Relaxed point defects in Bi3Ir3O11 (Pn-3)

Each is one defect in a periodic cell, named by the atoms that it adds and removes. Nearby atoms may have rearranged, and its site needn't be the most stable one. Unless it was free, the lattice is the bulk crystal's, which may come from another functional.

One O vacancy (Bi12Ir12O43, net moment 0.5 μB), relaxed in r2SCAN:
67
Lattice="9.4008 0 0 0 9.4008 0 0 0 9.4008" pbc="T T T"
O 3.936 6.994 0.346
O 0.762 7.103 0.374
O 7.103 0.374 0.762
Ir 7.119 2.358 0.84
O 7.007 4.318 0.788
O 6.954 7.106 0.998
Bi 1.275 4.026 1.138
Bi 4.026 1.138 1.275
O 3.318 3.291 1.411
O 5.669 2.289 2.279
O 8.39 2.292 2.341
O 5.052 5.504 2.304
Ir 7.01 5.575 2.322
O 2.279 5.669 2.289
Ir 3.811 7.067 2.315
O 2.341 8.39 2.292
O 8.999 8.639 2.285
O 8.997 5.548 2.389
Ir 0.84 7.119 2.358
Ir 7.052 8.543 2.351
O 5.056 8.636 2.414
O 3.291 1.411 3.318
O 1.411 3.318 3.291
Bi 3.628 3.628 3.628
O 7.017 7.045 3.67
Ir 7.067 2.315 3.811
O 6.994 0.346 3.936
O 7.118 4.304 3.858
Bi 1.138 1.275 4.026
O 0.788 7.007 4.318
O 3.858 7.118 4.304
Bi 9.334 4.78 4.654
Bi 4.654 9.334 4.78
O 5.504 2.304 5.052
O 8.636 2.414 5.056
O 2.304 5.052 5.504
O 2.389 8.997 5.548
Ir 2.322 7.01 5.575
O 2.289 2.279 5.669
Bi 5.794 5.794 5.794
Bi 8.155 8.439 5.768
O 7.992 6.116 6.044
O 6.044 7.992 6.116
O 4.318 0.788 7.007
O 7.106 0.998 6.954
Ir 5.575 2.322 7.01
O 7.045 3.67 7.017
O 0.346 3.936 6.994
O 3.67 7.017 7.045
O 0.374 0.762 7.103
Ir 2.358 0.84 7.119
Ir 8.543 2.351 7.052
Ir 2.315 3.811 7.067
O 4.304 3.858 7.118
O 0.998 6.954 7.106
O 6.116 6.044 7.992
O 8.027 8.027 8.027
Bi 8.439 5.768 8.155
O 2.292 2.341 8.39
Bi 5.768 8.155 8.439
Ir 2.351 7.052 8.543
O 2.414 5.056 8.636
O 2.285 8.999 8.639
O 8.639 2.285 8.999
O 5.548 2.389 8.997
Bi 4.78 4.654 9.334
Bi 9.305 9.305 9.305
